Relaxed structures: Fm-3m Pt(100) on P4mm BaTiO3(100)

2 cells of Pt(100) on 1 of BaTiO3(100), with [010] along [010]; the film is strained by +2.6% and +1.0% in the plane and −3.0% along its normal. The learned potential PET-MAD placed the film on the substrate, for up to three pairs of terminations. DFT then relaxed up to 6 Å on each side of the interface, with the rest of the substrate held and the rest of the film rigid, and the same atoms of each slab alone.

The slab of P4mm BaTiO3(100) alone (5 Ba, 15 O and 5 Ti atoms), relaxed in r2SCAN+rVV10:
25
Lattice="3.9762 0 0 0 4.0379 0 0 0 32" pbc="T T F"
Ba 0.01 0.02 7.116
O 1.981 1.968 7.071
O 3.968 1.98 8.982
Ti 2.004 2.074 8.964
O 1.986 3.969 8.974
Ba 0.004 0.014 11.021
O 1.986 1.972 11.011
O 0 1.974 12.982
Ti 1.988 2.087 12.982
O 1.988 3.953 12.982
Ba 0 0.013 14.97
O 1.988 1.974 14.97
O 0 1.974 16.958
Ti 1.988 2.087 16.958
O 1.988 3.953 16.958
Ba 0 0.013 18.946
O 1.988 1.974 18.946
O 0.043 1.969 20.93
Ti 1.925 2.1 20.914
O 2.004 3.94 20.928
O 2.011 1.967 22.923
Ba 3.961 0.005 23.005
Ti 1.917 2.095 24.798
O 0.091 1.929 24.92
O 2.034 3.888 24.9
